Relaxed surfaces of Fe2Rh2H (Cmce)

Miller indices refer to the conventional cell with roughly a = 5.9 Å, b = 8.8 Å, c = 4.4 Å. A slab's termination, or an adsorbate's site, needn't be the most stable one. Unless it was free, the lattice is the bulk crystal's, which may come from another functional.

A (010) slab (24 Fe, 12 H and 24 Rh atoms, net moment 98.6 μB), relaxed in r2SCAN:
60
Lattice="7.2027 0 0 1.9565 6.9319 0 0 0 27.8504" pbc="T T F"
H 4.676 3.383 7.338
H 8.086 3.547 7.336
Fe 1.8 0.001 8.214
Fe 4.091 1.72 8.214
Fe 6.381 3.467 8.22
Fe 8.669 5.214 8.215
Rh 6.546 0.852 8.547
Rh 1.644 2.572 8.526
Rh 3.913 4.362 8.526
Rh 6.213 6.083 8.546
Rh 2.955 0.866 10.361
Rh 5.206 2.65 10.388
Rh 7.555 4.284 10.389
Rh 2.602 6.067 10.361
Fe 5.401 0.001 10.604
Fe 7.678 1.712 10.617
Fe 2.78 3.467 10.631
Fe 5.082 5.222 10.618
H 2.269 1.719 11.704
H 5.88 1.71 11.687
H 3.287 5.213 11.703
H 6.883 5.224 11.687
Fe 1.803 0 12.691
Fe 4.088 1.728 12.685
Fe 6.378 3.466 12.684
Fe 1.47 5.205 12.692
Rh 6.578 0.823 12.996
Rh 1.596 2.646 12.994
Rh 3.959 4.289 12.996
Rh 6.184 6.107 12.999
Rh 2.915 0.91 14.855
Rh 5.264 2.557 14.852
Rh 7.49 4.376 14.854
Rh 2.65 6.019 14.857
Fe 5.404 0.005 15.165
Fe 7.69 1.733 15.16
Fe 2.777 3.46 15.158
Fe 5.071 5.198 15.166
H 0.021 0.014 16.147
H 8.162 3.452 16.147
H 3.613 0.023 16.163
H 4.566 3.441 16.163
Fe 1.814 0.021 17.233
Fe 4.091 1.732 17.246
Fe 6.367 3.443 17.233
Fe 1.467 5.198 17.219
Rh 6.537 0.867 17.49
Rh 1.644 2.598 17.489
Rh 3.894 4.381 17.462
Rh 6.243 6.015 17.462
Rh 2.946 0.881 19.304
Rh 5.236 2.582 19.304
Rh 7.536 4.303 19.324
Rh 2.602 6.093 19.324
Fe 5.402 0.013 19.636
Fe 0.49 1.732 19.637
Fe 2.78 3.451 19.636
Fe 5.068 5.198 19.63
H 3.363 5.118 20.515
H 6.773 5.281 20.512

A (010) slab (12 Fe, 6 H and 12 Rh atoms, net moment 49 μB), relaxed in r2SCAN with the first 10 atoms held:
30
Lattice="4.3467 0 0 0 5.7433 0 0 0 26.8503" pbc="T T F"
H 2.173 0 11.673
H 0 2.872 11.673
Fe 1.087 1.436 12.674
Fe 1.087 4.307 12.674
Rh 3.31 0 13.005
Rh 3.21 2.872 13.005
Rh 1.136 0 14.845
Rh 1.037 2.872 14.845
Fe 3.26 1.436 15.177
Fe 3.26 4.307 15.177
H 0.143 0 7.332
H 2.03 2.872 7.332
Fe 1.087 1.436 8.178
Fe 1.087 4.307 8.178
Rh 3.251 0 8.533
Rh 3.269 2.872 8.533
Rh 1.068 0 10.337
Rh 1.105 2.872 10.337
Fe 3.26 1.436 10.637
Fe 3.26 4.307 10.637
H 0.007 0 16.143
H 2.167 2.872 16.143
Fe 1.087 1.436 17.258
Fe 1.087 4.307 17.258
Rh 3.218 0 17.463
Rh 3.302 2.872 17.463
Rh 1.082 0 19.322
Rh 1.092 2.872 19.322
Fe 3.26 1.436 19.612
Fe 3.26 4.307 19.612

A (110) slab (24 Fe, 12 H and 24 Rh atoms, net moment 97.3 μB), relaxed in r2SCAN:
60
Lattice="5.3411 0 0 0 8.6933 0 0 0 28.8677" pbc="T T F"
H 5.238 0.186 7.3
Rh 1.129 1.141 8.016
Fe 3.778 1.101 8.008
Rh 1.088 5.437 8.031
Fe 3.815 5.433 8
Fe 0.11 3.291 8.83
Fe 0.116 7.631 8.812
Rh 2.747 3.296 8.881
Rh 2.719 7.637 8.869
H 3.865 2.227 9.642
H 3.9 6.633 9.608
Fe 2.166 5.429 10.24
Rh 4.928 1.043 10.338
Fe 2.199 1.08 10.271
Rh 4.889 5.383 10.329
Rh 1.125 3.216 11.292
Rh 1.121 7.55 11.282
Fe 3.863 7.61 11.333
Fe 3.864 3.26 11.351
H 2.244 0.004 11.998
H 2.249 4.363 11.993
Fe 0.658 1.087 12.695
Rh 3.383 1.123 12.743
Fe 0.641 5.433 12.694
Rh 3.371 5.48 12.743
Rh 4.924 3.307 13.722
Rh 4.931 7.651 13.714
Fe 2.316 3.26 13.756
Fe 2.323 7.604 13.757
H 0.709 2.173 14.434
H 0.709 6.52 14.434
Rh 1.836 1.04 15.145
Fe 4.444 1.087 15.112
Fe 4.436 5.436 15.111
Rh 1.829 5.389 15.153
Rh 3.377 3.223 16.125
Rh 3.389 7.56 16.125
Fe 0.76 3.26 16.173
Fe 0.778 7.607 16.174
H 4.516 4.342 16.87
H 4.511 8.677 16.874
Fe 2.895 1.087 17.516
Fe 2.897 5.43 17.534
Rh 0.294 1.131 17.575
Rh 0.297 5.49 17.586
Rh 1.832 3.304 18.53
Rh 1.871 7.657 18.538
Fe 4.561 3.267 18.597
Fe 4.594 7.611 18.628
H 2.894 2.12 19.226
H 2.86 6.407 19.259
Fe 1.308 1.056 20.038
Rh 4.013 1.05 19.986
Rh 4.04 5.403 19.998
Fe 1.303 5.409 20.055
Rh 0.331 7.603 20.836
Rh 0.29 3.206 20.851
Fe 2.982 3.245 20.86
Fe 2.945 7.607 20.868
H 1.522 4.161 21.568

A (221) slab (24 Fe, 12 H and 24 Rh atoms, net moment 99.9 μB), relaxed in r2SCAN with the first 20 atoms held:
60
Lattice="5.3411 0 0 2.2532 9.9511 0 0 0 26.0947" pbc="T T F"
Rh 1.123 1.341 11.449
Rh 4.92 6.23 11.4
H 0 0 11.521
Fe 3.726 1.277 11.462
Fe 2.182 6.252 11.462
Rh 2.674 3.721 11.642
Fe 5.412 3.699 11.58
Rh 6.471 8.61 11.594
Fe 3.868 8.674 11.58
H 3.797 6.874 12.579
Rh 2.667 0.076 13.516
Fe 5.27 0.099 13.578
H 5.341 3.797 13.637
Fe 3.726 5.074 13.578
Rh 6.464 5.138 13.564
Fe 1.615 2.52 13.696
Rh 4.218 2.456 13.709
Fe 5.412 7.496 13.696
Rh 2.674 7.518 13.758
H 1.544 0.72 14.694
H 5.829 9.363 6.285
H 2.342 2.184 6.44
Fe 3.81 1.167 7.226
Fe 5.659 3.695 7.2
Fe 4.19 8.651 7.216
Fe 2.216 6.145 7.321
Rh 1.14 1.204 7.417
Rh 2.944 3.642 7.397
Rh 6.902 8.667 7.42
Rh 4.891 6.123 7.455
Rh 4.793 2.403 9.285
Fe 2.088 2.429 9.373
Rh 1.095 4.783 9.442
Fe 3.846 4.92 9.402
Fe 5.913 7.427 9.356
Rh 3.318 7.538 9.355
Fe 2.386 9.894 9.436
Rh 5.058 9.884 9.425
H 2.222 6.136 9.46
H 3.821 3.137 10.51
Rh 2.534 3.872 15.727
Fe 5.191 3.86 15.725
H 5.367 7.619 15.716
Fe 3.751 8.848 15.731
Rh 6.501 8.96 15.707
Fe 3.231 1.364 15.776
Rh 4.259 6.236 15.833
Fe 1.657 6.313 15.79
Rh 0.509 1.391 15.885
Rh 4.151 2.593 17.737
Rh 6.027 5.065 17.744
Rh 2.705 7.605 17.711
Rh 2.355 0.176 17.75
Fe 1.526 2.627 17.915
Fe 5.338 7.572 17.873
Fe 5.039 0.117 17.981
Fe 3.383 5.076 17.952
H 3.584 1.185 18.73
H 6.955 8.298 18.815
H 1.762 4.334 18.864
